Relaxed surfaces of Sc2Ir (Fd-3m)

Miller indices refer to the conventional cell with roughly a = 12.3 Å. A slab's termination, or an adsorbate's site, needn't be the most stable one. Unless it was free, the lattice is the bulk crystal's, which may come from another functional.

A (111) slab (16 Ir and 32 Sc atoms), relaxed in RPBE with the first 21 atoms held:
48
Lattice="8.7853 0 0 -4.3926 7.6083 0 0 0 28.18" pbc="T T F"
Sc -2.196 6.34 11.037
Sc 2.196 1.894 11.49
Sc 0.542 4.759 11.49
Sc 3.85 4.759 11.49
Ir -2.196 4.49 13.072
Ir -3.799 7.266 13.072
Ir -0.594 7.266 13.072
Sc -0.542 2.223 13.284
Sc 4.935 2.223 13.284
Sc 2.196 6.967 13.284
Ir 2.196 3.804 13.557
Sc 2.196 1.268 14.623
Sc 0 5.072 14.623
Sc 4.393 5.072 14.623
Ir -2.196 6.34 15.689
Sc 4.935 0.313 15.963
Sc 8.243 0.313 15.963
Sc 6.589 3.178 15.963
Ir 0.594 2.879 16.174
Ir 3.799 2.879 16.174
Ir 2.196 5.655 16.174
Sc -2.196 3.922 7.481
Sc -4.29 7.549 7.481
Sc -0.102 7.549 7.481
Ir 6.589 1.268 8.477
Sc 0.501 2.826 8.88
Sc 3.891 2.826 8.88
Sc 2.196 5.761 8.88
Ir 2.196 0.617 9.046
Ir -0.564 5.398 9.046
Ir 4.957 5.398 9.046
Sc 4.938 0.315 10.571
Sc 8.24 0.315 10.571
Sc 6.589 3.175 10.571
Sc 2.196 0.658 17.76
Sc -0.528 5.377 17.76
Sc 4.921 5.377 17.76
Sc 2.196 3.804 18.23
Sc -0.483 2.257 18.782
Sc 4.876 2.257 18.782
Sc 2.196 6.898 18.782
Ir 2.196 1.781 20.047
Ir 0.444 4.816 20.047
Ir 3.948 4.816 20.047
Ir 6.589 1.268 20.487
Sc -2.196 4.303 20.507
Sc -3.961 7.359 20.507
Sc -0.432 7.359 20.507

A (111) slab (16 Ir and 32 Sc atoms), relaxed in RPBE with the first 24 atoms held:
48
Lattice="8.7853 0 0 -4.3926 7.6083 0 0 0 28.18" pbc="T T F"
Sc -2.196 3.922 6.231
Sc -4.29 7.549 6.231
Sc -0.102 7.549 6.231
Ir 6.589 1.268 7.227
Sc 0.501 2.826 7.63
Sc 3.891 2.826 7.63
Sc 2.196 5.761 7.63
Ir 2.196 0.617 7.796
Ir -0.564 5.398 7.796
Ir 4.957 5.398 7.796
Sc 4.938 0.315 9.321
Sc 8.24 0.315 9.321
Sc 6.589 3.175 9.321
Sc -2.196 6.34 9.787
Sc 2.196 1.894 10.24
Sc 0.542 4.759 10.24
Sc 3.85 4.759 10.24
Ir -2.196 4.49 11.822
Ir -3.799 7.266 11.822
Ir -0.594 7.266 11.822
Sc -0.542 2.223 12.034
Sc 4.935 2.223 12.034
Sc 2.196 6.967 12.034
Ir 2.196 3.804 12.307
Sc 2.196 1.275 13.372
Sc 0.006 5.069 13.372
Sc 4.387 5.069 13.372
Ir -2.196 6.34 14.41
Sc 4.929 0.31 14.717
Sc 8.248 0.31 14.717
Sc 6.589 3.184 14.717
Ir 0.541 2.848 14.889
Ir 3.852 2.848 14.889
Ir 2.196 5.716 14.889
Sc 2.196 0.64 16.521
Sc -0.544 5.386 16.521
Sc 4.937 5.386 16.521
Sc 2.196 3.804 16.891
Sc -0.472 2.263 17.546
Sc 4.865 2.263 17.546
Sc 2.196 6.886 17.546
Ir 2.196 1.83 18.775
Ir 0.486 4.791 18.775
Ir 3.906 4.791 18.775
Ir 6.589 1.268 19.232
Sc -2.196 4.328 19.236
Sc -3.939 7.347 19.236
Sc -0.453 7.347 19.236

A (111) slab with CO added as an adsorbate (1 C, 16 Ir, 1 O and 32 Sc atoms), relaxed in RPBE with the first 24 atoms held:
50
Lattice="8.7853 0 0 -4.3926 7.6083 0 0 0 28.18" pbc="T T F"
Sc -2.196 3.922 6.231
Sc -4.29 7.549 6.231
Sc -0.102 7.549 6.231
Ir 6.589 1.268 7.227
Sc 0.501 2.826 7.63
Sc 3.891 2.826 7.63
Sc 2.196 5.761 7.63
Ir 2.196 0.617 7.796
Ir -0.564 5.398 7.796
Ir 4.957 5.398 7.796
Sc 4.938 0.315 9.321
Sc 8.24 0.315 9.321
Sc 6.589 3.175 9.321
Sc -2.196 6.34 9.787
Sc 2.196 1.894 10.24
Sc 0.542 4.759 10.24
Sc 3.85 4.759 10.24
Ir -2.196 4.49 11.822
Ir -3.799 7.266 11.822
Ir -0.594 7.266 11.822
Sc -0.542 2.223 12.034
Sc 4.935 2.223 12.034
Sc 2.196 6.967 12.034
Ir 2.196 3.804 12.307
Sc 2.196 1.278 13.394
Sc 0.009 5.067 13.394
Sc 4.384 5.067 13.395
Ir -2.196 6.341 14.451
Sc 4.866 0.274 14.73
Sc 8.313 0.273 14.73
Sc 6.59 3.258 14.731
Ir 0.395 2.763 14.797
Ir 4 2.764 14.796
Ir 2.195 5.887 14.796
Sc 2.198 3.805 16.561
Sc 2.198 0.57 16.69
Sc -0.604 5.422 16.69
Sc 5 5.422 16.69
Sc -0.422 2.289 17.56
Sc 4.82 2.293 17.56
Sc 2.195 6.833 17.558
C -2.195 6.341 18.131
Ir 2.206 2.154 18.703
Ir 0.764 4.625 18.703
Ir 3.625 4.64 18.704
Ir 6.59 1.269 19.197
Sc -2.184 4.327 19.248
Sc -3.946 7.336 19.248
Sc -0.455 7.357 19.249
O -2.195 6.341 19.744

A (111) slab with CO added as an adsorbate (1 C, 16 Ir, 1 O and 32 Sc atoms), relaxed in RPBE with the first 24 atoms held:
50
Lattice="8.7853 0 0 -4.3926 7.6083 0 0 0 28.18" pbc="T T F"
Ir 6.589 1.268 6.442
Sc -2.196 4.303 6.423
Sc -3.961 7.359 6.423
Sc -0.432 7.359 6.423
Ir 2.196 1.781 6.883
Ir 0.444 4.816 6.883
Ir 3.948 4.816 6.883
Sc -0.483 2.257 8.148
Sc 4.876 2.257 8.148
Sc 2.196 6.898 8.148
Sc 2.196 3.804 8.7
Sc 2.196 0.658 9.169
Sc -0.528 5.377 9.169
Sc 4.921 5.377 9.169
Ir 0.594 2.879 10.756
Ir 3.799 2.879 10.756
Ir 2.196 5.655 10.756
Sc 4.935 0.313 10.967
Sc 8.243 0.313 10.967
Sc 6.589 3.178 10.967
Ir -2.196 6.34 11.24
Sc 2.196 1.268 12.307
Sc 0 5.072 12.307
Sc 4.393 5.072 12.307
Ir 2.195 3.803 13.36
Sc -0.534 2.22 13.648
Sc 2.2 6.982 13.648
Sc 4.934 2.221 13.652
Ir -2.201 4.482 13.834
Ir -3.819 7.265 13.856
Ir -0.569 7.275 13.859
Sc 2.193 1.893 15.418
Sc 0.574 4.755 15.438
Sc 3.846 4.765 15.422
Sc -2.18 6.353 15.88
Sc 6.597 3.195 16.313
Sc 4.945 0.3 16.385
Sc 8.23 0.284 16.402
Ir 2.194 0.634 17.826
Ir -0.558 5.349 17.826
Ir 4.965 5.386 17.798
Sc 3.959 2.766 18.028
Sc 0.406 2.741 18.075
Sc 2.205 5.654 18.32
Ir 6.664 1.37 18.534
Sc -2.19 4.029 19.419
Sc -0.241 7.394 19.519
Sc -4.227 7.38 19.553
C 2.018 7.481 19.804
O 2.839 6.533 20.346

A (111) slab (16 Ir and 32 Sc atoms), relaxed in r2SCAN with the first 20 atoms held:
48
Lattice="8.6782 0 0 -4.3391 7.5155 0 0 0 28.0314" pbc="T T F"
Sc 2.17 1.871 11.441
Sc 0.536 4.701 11.441
Sc 3.804 4.701 11.441
Ir -2.17 4.447 13.008
Ir -3.742 7.171 13.008
Ir -0.597 7.171 13.008
Sc -0.536 2.196 13.213
Sc 4.875 2.196 13.213
Sc 2.17 6.881 13.213
Ir 2.17 3.758 13.496
Sc 2.17 1.253 14.536
Sc 0 5.01 14.536
Sc 4.339 5.01 14.536
Ir -2.17 6.263 15.576
Sc 4.875 0.309 15.859
Sc 8.143 0.309 15.859
Sc 6.509 3.139 15.859
Ir 0.597 2.85 16.063
Ir 3.742 2.85 16.063
Ir 2.17 5.573 16.063
Sc -2.17 3.88 7.468
Sc -4.233 7.454 7.468
Sc -0.106 7.454 7.468
Ir 6.509 1.253 8.457
Sc 0.489 2.788 8.86
Sc 3.85 2.788 8.86
Sc 2.17 5.698 8.86
Ir 2.17 0.594 9.026
Ir -0.57 5.34 9.026
Ir 4.909 5.34 9.026
Sc 4.879 0.312 10.532
Sc 8.138 0.312 10.532
Sc 6.509 3.134 10.532
Sc -2.17 6.263 10.995
Sc 2.17 0.654 17.633
Sc -0.518 5.31 17.633
Sc 4.857 5.31 17.633
Sc 2.17 3.758 18.108
Sc -0.475 2.231 18.642
Sc 4.814 2.231 18.642
Sc 2.17 6.812 18.642
Ir 2.17 1.766 19.891
Ir 0.444 4.754 19.891
Ir 3.895 4.754 19.891
Ir 6.509 1.253 20.322
Sc -2.17 4.236 20.362
Sc -3.925 7.276 20.362
Sc -0.414 7.276 20.362

A (111) slab (32 Ir and 64 Sc atoms), relaxed in r2SCAN with the first 34 atoms held:
96
Lattice="8.6782 0 0 0 15.031 0 0 0 29.0714" pbc="T T F"
Ir 2.17 4.447 13.008
Ir 0.597 7.171 13.008
Ir 3.742 7.171 13.008
Ir 6.509 11.963 13.008
Ir 4.936 14.686 13.008
Ir 8.081 14.686 13.008
Sc 0.536 2.196 13.213
Sc 3.804 2.196 13.213
Sc 6.509 6.881 13.213
Sc 4.875 9.711 13.213
Sc 8.143 9.711 13.213
Sc 2.17 14.397 13.213
Ir 6.509 3.758 13.496
Ir 2.17 11.273 13.496
Sc 6.509 1.253 14.536
Sc 0 5.01 14.536
Sc 4.339 5.01 14.536
Sc 2.17 8.768 14.536
Sc 0 12.526 14.536
Sc 4.339 12.526 14.536
Ir 2.17 6.263 15.576
Ir 6.509 13.778 15.576
Sc 0.536 0.309 15.859
Sc 3.804 0.309 15.859
Sc 2.17 3.139 15.859
Sc 4.875 7.825 15.859
Sc 8.143 7.825 15.859
Sc 6.509 10.655 15.859
Ir 4.936 2.85 16.063
Ir 8.081 2.85 16.063
Ir 6.509 5.573 16.063
Ir 0.597 10.365 16.063
Ir 3.742 10.365 16.063
Ir 2.17 13.089 16.063
Sc 6.509 11.555 7.509
Sc 4.654 14.805 7.648
Sc 8.364 14.805 7.648
Ir 2.17 0.974 8.593
Sc 4.668 2.953 8.7
Sc 8.349 2.953 8.7
Sc 6.509 5.891 8.705
Ir 6.509 8.91 8.679
Sc 0.422 9.993 8.689
Sc 3.917 9.993 8.689
Ir 6.509 1.086 8.897
Sc 2.17 13.227 8.857
Ir 4.655 12.54 8.992
Ir 8.363 12.54 8.992
Ir 0.498 5.443 9.174
Ir 3.841 5.443 9.174
Ir 2.17 8.055 9.177
Sc 2.17 3.257 10.503
Sc 4.831 7.752 10.526
Sc 8.186 7.752 10.526
Sc 6.509 10.636 10.548
Sc 6.509 13.845 10.485
Sc 0.569 0.394 10.58
Sc 3.77 0.394 10.58
Sc 2.17 6.25 11.074
Sc 4.872 4.708 11.425
Sc 8.145 4.708 11.425
Sc 2.17 9.368 11.437
Sc 6.509 1.861 11.466
Sc 0.457 12.268 11.534
Sc 3.882 12.268 11.534
Sc 6.509 0.657 17.573
Sc 0.512 5.318 17.611
Sc 3.827 5.318 17.611
Sc 4.875 12.825 17.621
Sc 8.142 12.825 17.621
Sc 2.17 8.138 17.671
Sc 6.509 3.735 18.123
Sc 2.17 11.269 18.099
Sc 0.552 2.227 18.52
Sc 3.787 2.227 18.52
Sc 2.17 14.374 18.519
Sc 6.509 6.881 18.582
Sc 4.83 9.694 18.591
Sc 8.187 9.694 18.591
Ir 2.17 9.35 19.903
Ir 4.838 4.699 19.957
Ir 8.179 4.699 19.957
Ir 0.517 12.258 19.969
Ir 3.822 12.258 19.969
Ir 6.509 1.864 20.061
Sc 2.17 4.417 20.136
Sc 4.836 14.731 20.157
Sc 8.181 14.731 20.157
Ir 6.509 8.777 20.339
Sc 0.388 7.333 20.388
Sc 3.951 7.333 20.388
Sc 6.509 11.636 20.423
Ir 2.17 1.239 20.567
Sc 4.403 2.582 21.52
Sc 8.615 2.582 21.52
Sc 2.17 13.621 21.493

A (110) slab (24 Ir and 48 Sc atoms), relaxed in r2SCAN with the first 24 atoms held:
72
Lattice="8.6782 0 0 0 12.2728 0 0 0 26.3449" pbc="T T F"
Sc 0 0 11.789
Sc 4.339 0 11.789
Sc 6.509 2.291 11.789
Ir 0.597 2.646 11.789
Ir 3.742 2.646 11.789
Sc 2.17 5.36 11.789
Sc 6.509 6.913 11.789
Ir 4.936 9.627 11.789
Ir 8.081 9.627 11.789
Sc 2.17 9.981 11.789
Ir 2.17 0.422 13.361
Sc 4.875 4.602 13.423
Sc 8.143 4.602 13.423
Sc 0.536 7.67 13.423
Sc 3.804 7.67 13.423
Ir 6.509 11.85 13.361
Sc 2.17 3.068 13.959
Sc 6.509 9.205 13.959
Sc 4.875 1.534 14.494
Sc 8.143 1.534 14.494
Sc 0.536 10.739 14.494
Sc 3.804 10.739 14.494
Ir 2.17 5.714 14.556
Ir 6.509 6.559 14.556
Sc 0 6.136 7.269
Sc 4.339 6.136 7.269
Sc 2.17 1.193 7.424
Sc 6.509 11.08 7.424
Sc 6.509 3.749 7.523
Sc 2.17 8.523 7.523
Ir 0.49 3.461 7.71
Ir 3.849 3.461 7.71
Ir 4.829 8.811 7.71
Ir 8.188 8.811 7.71
Ir 2.17 5.898 8.79
Ir 6.509 6.375 8.79
Sc 4.835 1.576 9.191
Sc 8.183 1.576 9.191
Sc 0.496 10.697 9.191
Sc 3.843 10.697 9.191
Sc 2.17 3.239 9.663
Sc 6.509 9.034 9.663
Ir 2.17 0.5 9.979
Ir 6.509 11.773 9.979
Sc 4.902 4.608 10.07
Sc 8.115 4.608 10.07
Sc 0.563 7.665 10.07
Sc 3.776 7.665 10.07
Sc 2.17 0.798 16.121
Sc 6.509 3.803 16.097
Sc 0 6.136 16.051
Sc 4.339 6.136 16.051
Sc 2.17 8.47 16.097
Sc 6.509 11.475 16.121
Ir 0.631 3.504 16.318
Ir 3.708 3.504 16.318
Ir 4.97 8.769 16.318
Ir 8.047 8.769 16.318
Sc 4.841 1.469 17.727
Sc 8.176 1.469 17.727
Ir 2.17 5.738 17.697
Ir 6.509 6.535 17.697
Sc 0.502 10.804 17.727
Sc 3.837 10.804 17.727
Sc 2.17 3.045 18.454
Sc 6.509 9.227 18.454
Ir 2.17 0.488 18.631
Sc 4.858 4.663 18.589
Sc 8.159 4.663 18.589
Sc 0.519 7.61 18.589
Sc 3.82 7.61 18.589
Ir 6.509 11.784 18.631

A (311) slab (24 Ir and 48 Sc atoms), relaxed in r2SCAN with the first 26 atoms held:
72
Lattice="8.6782 0 0 -4.3391 14.3911 0 0 0 25.7786" pbc="T T F"
Sc 2.17 8.827 10.928
Sc -2.17 11.12 11.15
Sc 2.17 13.414 11.373
Ir -3.742 13.263 11.694
Ir -0.597 13.263 11.694
Sc -0.536 1.793 11.841
Sc 4.875 1.793 11.841
Sc 2.17 3.594 11.853
Ir 6.509 6.608 11.948
Ir 2.17 6.247 12.712
Sc 0.536 10.951 12.766
Sc 3.804 10.951 12.766
Sc 2.17 0.654 13.001
Sc 0 7.85 13.001
Sc 4.339 7.85 13.001
Sc -0.536 4.749 13.235
Sc 4.875 4.749 13.235
Ir -2.17 9.452 13.289
Ir 2.17 9.092 14.053
Sc -2.17 12.106 14.148
Sc 0.536 13.907 14.16
Sc 3.804 13.907 14.16
Ir 0.597 2.437 14.308
Ir 3.742 2.437 14.308
Sc 6.509 2.285 14.628
Sc 2.17 4.579 14.851
Sc 6.509 3.579 7.494
Sc 2.17 5.361 7.612
Ir -0.343 5.445 8.137
Ir 4.682 5.445 8.137
Sc 0.554 8.131 8.212
Sc 3.785 8.131 8.212
Sc -2.17 10.206 8.342
Ir 2.17 13.261 8.765
Sc 0.151 0.019 9.092
Sc 4.188 0.019 9.092
Sc 0.473 3.125 9.228
Sc 3.866 3.125 9.228
Sc 6.509 6.972 9.213
Ir -2.17 12.647 9.244
Ir 6.509 1.762 9.435
Sc 0.507 11.391 9.58
Sc 3.832 11.391 9.58
Ir 2.17 1.254 10.395
Ir -0.621 8.938 10.358
Ir 4.96 8.938 10.358
Sc 6.509 4.214 10.544
Sc 0.555 6.033 10.523
Sc 3.784 6.033 10.523
Sc 6.509 6.88 15.056
Sc -0.548 9.686 15.491
Sc 4.887 9.686 15.491
Ir 0.607 6.732 15.6
Ir 3.732 6.732 15.6
Sc 2.17 11.477 15.573
Ir -2.17 14.37 15.659
Ir 2.17 14.117 16.278
Sc -0.527 4.348 16.434
Sc 4.866 4.348 16.434
Sc 2.17 8.631 16.699
Sc 0.174 1.365 16.845
Sc 4.165 1.365 16.845
Ir 2.17 3.104 16.79
Sc -0.447 12.597 16.85
Sc 4.786 12.597 16.85
Ir 6.509 2.46 17.243
Sc 2.17 5.509 17.674
Sc -0.554 7.605 17.759
Sc 4.893 7.605 17.759
Ir 0.405 10.197 17.826
Ir 3.934 10.197 17.826
Sc -2.17 10.253 18.242

A (331) slab (32 Ir and 64 Sc atoms), relaxed in r2SCAN with the first 41 atoms held:
96
Lattice="8.6782 0 0 4.3391 18.9136 0 0 0 26.0098" pbc="T T F"
Ir 9.275 16.512 11.092
Ir 12.42 16.512 11.092
Sc 3.804 9.082 11.164
Sc 9.214 9.082 11.164
Sc 6.509 16.167 11.173
Sc 4.875 2.864 11.53
Sc 8.143 2.864 11.53
Sc 2.17 4.48 11.699
Sc 4.339 13.936 11.699
Sc 8.678 13.936 11.699
Sc 4.875 6.096 11.868
Sc 8.143 6.096 11.868
Sc 10.848 11.706 12.225
Sc 4.875 18.791 12.234
Sc 8.143 18.791 12.234
Ir 4.936 11.361 12.306
Ir 8.081 11.361 12.306
Ir 2.17 2.041 12.887
Sc 6.509 8.72 12.929
Ir 6.509 1.219 13.081
Ir 10.848 14.708 13.133
Sc 10.848 17.42 13.107
Sc 2.17 7.208 13.285
Ir 6.509 13.886 13.326
Ir 3.742 4.566 13.908
Ir 9.275 4.566 13.908
Sc 6.509 4.221 13.989
Sc 4.875 16.05 13.98
Sc 8.143 16.05 13.98
Sc 3.804 9.832 14.345
Sc 9.214 9.832 14.345
Sc 4.339 1.991 14.515
Sc 8.678 1.991 14.515
Sc 6.509 11.448 14.515
Sc 3.804 13.064 14.684
Sc 9.214 13.064 14.684
Sc 4.875 6.845 15.049
Sc 8.143 6.845 15.049
Sc 6.509 18.674 15.04
Ir 9.275 18.329 15.122
Ir 12.42 18.329 15.122
Sc 2.17 3.902 7.437
Sc 6.509 11.587 7.679
Ir 2.17 1.105 7.762
Ir 6.509 0.007 7.996
Ir 2.17 6.366 8.188
Sc 2.17 9.043 8.195
Sc 4.752 2.104 8.349
Sc 8.265 2.104 8.349
Sc 4.585 6.934 8.586
Sc 8.432 6.934 8.586
Ir 4.787 9.634 8.591
Ir 8.23 9.634 8.591
Sc 4.777 14.804 8.877
Sc 8.24 14.804 8.877
Sc 10.848 16.502 8.9
Sc 4.863 18.187 9.058
Sc 8.154 18.187 9.058
Ir 3.825 4.323 9.509
Ir 9.192 4.323 9.509
Sc 3.811 11.806 9.501
Sc 9.206 11.806 9.501
Sc 6.509 4.656 9.577
Ir 6.509 13.159 9.889
Ir 10.848 14.042 10.035
Sc 2.17 1.862 10.124
Ir 6.509 7.581 10.306
Sc 6.509 10.387 10.38
Sc 6.509 0.289 10.482
Ir 2.17 6.997 10.683
Sc 10.848 15.627 15.716
Sc 2.17 5.564 15.811
Ir 6.509 8.914 15.81
Ir 2.17 8.42 16.079
Sc 6.509 14.101 16.056
Ir 6.509 1.875 16.153
Ir 2.17 2.813 16.349
Sc 10.848 11.215 16.598
Ir 4.979 11.711 16.613
Ir 8.038 11.711 16.613
Sc 4.852 4.148 16.684
Sc 8.165 4.148 16.684
Sc 4.772 16.734 17.085
Sc 8.245 16.734 17.085
Sc 0.44 1.144 17.347
Sc 3.9 1.144 17.347
Sc 10.848 18.367 17.348
Sc 4.386 9.148 17.407
Sc 8.632 9.148 17.407
Ir 3.847 6.414 17.59
Ir 9.17 6.414 17.59
Sc 6.509 6.7 17.721
Sc 3.806 13.708 17.846
Sc 9.211 13.708 17.846
Ir 10.848 15.891 18.191
Sc 2.17 4.43 18.523

A (211) slab (40 Ir and 80 Sc atoms), relaxed in r2SCAN with the first 46 atoms held:
120
Lattice="8.6782 0 0 0 21.2571 0 0 0 27.4258" pbc="T T F"
Sc 4.875 1.323 11.517
Sc 8.143 1.323 11.517
Sc 4.875 17.266 11.517
Sc 8.143 17.266 11.517
Ir 4.936 8.613 11.553
Ir 8.081 8.613 11.553
Sc 2.17 3.094 11.842
Sc 2.17 8.409 11.842
Ir 2.17 15.699 11.771
Sc 2.17 0 12.46
Ir 6.509 6.046 12.46
Sc 6.509 10.629 12.46
Ir 6.509 15.211 12.46
Ir 2.17 5.558 13.15
Sc 2.17 12.848 13.079
Sc 2.17 18.163 13.079
Sc 4.875 3.991 13.404
Sc 8.143 3.991 13.404
Ir 4.936 12.644 13.368
Ir 8.081 12.644 13.368
Sc 4.875 19.934 13.404
Sc 8.143 19.934 13.404
Sc 0 7.086 13.713
Sc 4.339 7.086 13.713
Sc 0.536 10.18 14.022
Sc 3.804 10.18 14.022
Sc 0.536 15.494 14.022
Sc 3.804 15.494 14.022
Ir 0.597 1.528 14.058
Ir 3.742 1.528 14.058
Sc 6.509 1.323 14.347
Ir 6.509 8.613 14.276
Sc 6.509 17.266 14.347
Sc 2.17 3.543 14.966
Ir 2.17 8.126 14.966
Sc 6.509 14.171 14.966
Ir 2.17 20.217 14.966
Sc 6.509 5.763 15.584
Sc 6.509 11.077 15.584
Ir 6.509 19.729 15.655
Ir 0.597 5.558 15.873
Ir 3.742 5.558 15.873
Sc 0.536 12.848 15.909
Sc 3.804 12.848 15.909
Sc 0.536 18.163 15.909
Sc 3.804 18.163 15.909
Sc 2.17 15.164 7.547
Ir 6.509 19.93 7.9
Sc 2.17 5.745 8.156
Sc 2.17 11.041 8.18
Sc 4.604 18.195 8.195
Sc 8.414 18.195 8.195
Sc 0.086 0.02 8.514
Sc 4.253 0.02 8.514
Sc 4.684 13.026 8.51
Sc 8.333 13.026 8.51
Ir 2.17 19.649 8.489
Ir 4.79 5.624 8.584
Ir 8.227 5.624 8.584
Sc 0.496 3.112 9.106
Sc 3.843 3.112 9.106
Sc 0.532 8.267 9.11
Sc 3.807 8.267 9.11
Ir 0.365 15.737 9.203
Ir 3.974 15.737 9.203
Ir 6.509 1.519 9.406
Sc 6.509 10.211 9.444
Sc 6.509 15.514 9.403
Ir 2.17 13.225 9.522
Ir 2.17 1.106 9.954
Sc 6.509 7.015 10.003
Sc 2.17 17.643 9.973
Ir 6.509 12.635 10.405
Sc 6.509 4.001 10.498
Sc 6.509 19.974 10.457
Sc 0.539 5.735 10.935
Sc 3.8 5.735 10.935
Sc 0.549 11.02 10.881
Sc 3.79 11.02 10.881
Ir 0.576 19.779 10.859
Ir 3.763 19.779 10.859
Sc 0.04 14.123 11.272
Sc 4.299 14.123 11.272
Sc 4.341 0.006 16.159
Sc 8.676 0.006 16.159
Sc 4.883 3.092 16.532
Sc 8.135 3.092 16.532
Sc 4.883 8.428 16.461
Sc 8.134 8.428 16.461
Ir 4.886 15.604 16.59
Ir 8.132 15.604 16.59
Sc 2.17 10.186 16.797
Sc 2.17 15.518 16.969
Ir 2.17 1.51 17.076
Ir 6.509 13.122 17.439
Sc 6.509 17.745 17.422
Sc 2.17 7.181 17.485
Ir 6.509 0.985 17.746
Sc 2.17 3.874 18.045
Sc 2.17 19.853 17.965
Ir 4.798 19.709 18.147
Ir 8.219 19.709 18.147
Sc 4.866 5.861 18.307
Sc 8.151 5.861 18.307
Sc 4.83 11.051 18.251
Sc 8.188 11.051 18.251
Ir 2.17 12.397 18.274
Ir 0.4 8.584 18.874
Ir 3.939 8.584 18.874
Ir 6.509 15.741 18.915
Sc 0.262 0.982 18.966
Sc 4.077 0.982 18.966
Sc 4.386 14.087 18.95
Sc 8.631 14.087 18.95
Sc 6.509 3.113 19.186
Sc 0.258 17.234 19.186
Sc 4.081 17.234 19.186
Sc 6.509 8.452 19.377
Ir 2.17 15.512 19.516
Sc 2.17 10.321 19.915

A (311) slab (48 Ir and 96 Sc atoms), relaxed in r2SCAN with the first 50 atoms held:
144
Lattice="15.031 0 0 5.0103 16.6174 0 0 0 26.0011" pbc="T T F"
Sc 13.778 7.176 11.15
Sc 16.284 15.484 11.15
Sc 14.722 2.359 11.373
Sc 17.227 10.668 11.373
Ir 15.376 5.052 11.694
Ir 16.284 8.063 11.694
Ir 17.881 13.361 11.694
Ir 18.789 16.371 11.694
Sc 2.814 3.124 11.841
Sc 4.376 8.304 11.841
Sc 5.32 11.433 11.841
Sc 6.881 16.613 11.841
Ir 6.952 0.17 11.948
Sc 5.32 5.194 11.853
Ir 9.458 8.478 11.948
Sc 7.825 13.503 11.853
Ir 7.86 4.428 12.712
Ir 10.365 12.737 12.712
Sc 11.892 1.506 12.766
Sc 12.835 4.635 12.766
Sc 14.397 9.815 12.766
Sc 15.34 12.944 12.766
Sc 8.768 1.888 13.001
Sc 2.505 6.043 13.001
Sc 10.021 6.043 13.001
Sc 11.273 10.197 13.001
Sc 5.01 14.351 13.001
Sc 12.526 14.351 13.001
Sc 5.645 2.271 13.235
Sc 7.206 7.451 13.235
Sc 8.15 10.579 13.235
Sc 9.711 15.759 13.235
Ir 12.181 7.657 13.289
Ir 14.686 15.966 13.289
Ir 10.584 3.607 14.053
Sc 14.722 6.891 14.148
Ir 13.089 11.916 14.053
Sc 17.227 15.2 14.148
Sc 14.722 0.653 14.16
Sc 15.665 3.781 14.16
Sc 17.227 8.961 14.16
Sc 18.17 12.09 14.16
Ir 3.758 4.023 14.308
Ir 4.666 7.034 14.308
Ir 6.263 12.331 14.308
Ir 7.171 15.342 14.308
Sc 2.814 1.417 14.628
Sc 5.32 9.726 14.628
Sc 6.263 4.91 14.851
Sc 8.768 13.218 14.851
Sc 6.556 9.355 7.505
Sc 7.037 4.615 7.69
Sc 9.579 13.033 7.69
Ir 7.803 7.051 8.138
Ir 8.871 10.581 8.14
Ir 6.405 2.152 8.173
Sc 9.162 2.336 8.238
Sc 10.117 5.421 8.218
Sc 11.701 10.658 8.218
Sc 12.612 13.759 8.237
Ir 10.414 15.433 8.175
Sc 12.875 7.451 8.336
Sc 15.413 15.744 8.33
Ir 14.58 2.409 8.774
Ir 17.091 10.702 8.759
Sc 16.253 4.377 9.13
Sc 2.5 8.152 9.118
Sc 3.842 12.588 9.111
Sc 19.901 16.453 9.126
Sc 4.307 3.625 9.15
Ir 15.219 6.805 9.221
Sc 5.363 6.909 9.215
Sc 9.79 8.378 9.202
Sc 6.919 12.05 9.218
Ir 17.706 14.994 9.228
Sc 7.852 15.364 9.154
Sc 7.411 0.03 9.315
Ir 4.824 9.873 9.448
Sc 12.27 1.391 9.574
Sc 13.206 4.535 9.573
Sc 14.815 9.66 9.565
Sc 15.782 12.83 9.567
Ir 2.133 1.623 9.722
Sc 4.679 0.853 10.45
Ir 9.681 0.99 10.397
Ir 3.107 5.801 10.368
Ir 11.236 6.336 10.36
Ir 12.119 9.284 10.364
Ir 5.643 14.218 10.366
Ir 13.779 14.591 10.399
Sc 7.159 2.949 10.501
Sc 8.125 6.041 10.53
Sc 7.161 9.171 10.541
Sc 9.706 11.243 10.532
Sc 10.608 14.35 10.502
Sc 10.319 3.688 10.938
Sc 12.851 11.985 10.933
Sc 7.218 0.089 15.063
Sc 9.695 8.409 15.068
Sc 10.377 0.828 15.5
Sc 11.939 6.044 15.499
Sc 12.841 9.151 15.469
Sc 15.385 11.223 15.46
Sc 14.422 14.353 15.471
Ir 7.855 2.787 15.604
Sc 12.857 2.923 15.551
Ir 8.768 5.803 15.602
Ir 1.873 6.176 15.635
Ir 10.427 11.11 15.637
Ir 11.31 14.058 15.641
Ir 4.409 14.593 15.634
Ir 15.403 2.153 16.279
Sc 5.266 2.386 16.427
Sc 6.765 7.564 16.434
Sc 7.732 10.734 16.436
Sc 9.34 15.859 16.428
Ir 17.722 10.521 16.553
Sc 10.125 3.746 16.686
Sc 14.695 5.031 16.847
Ir 4.84 5.4 16.773
Sc 15.628 8.344 16.783
Sc 12.757 12.016 16.799
Sc 17.183 13.485 16.786
Ir 7.327 13.589 16.781
Sc 13.229 0.151 16.851
Sc 2.645 3.941 16.875
Sc 3.673 7.806 16.89
Sc 5.016 12.242 16.883
Sc 6.294 16.017 16.871
Ir 2.956 1.368 17.227
Ir 5.456 9.692 17.242
Sc 7.133 4.65 17.671
Sc 9.671 12.943 17.665
Sc 8.374 1.44 17.763
Ir 11.132 1.625 17.828
Ir 12.133 4.961 17.826
Sc 9.935 6.635 17.764
Sc 10.846 9.737 17.783
Sc 12.43 14.973 17.783
Ir 13.675 9.813 17.861
Ir 14.743 13.343 17.863
Sc 12.967 7.361 18.311
Sc 15.51 15.779 18.311
Sc 15.99 11.039 18.496
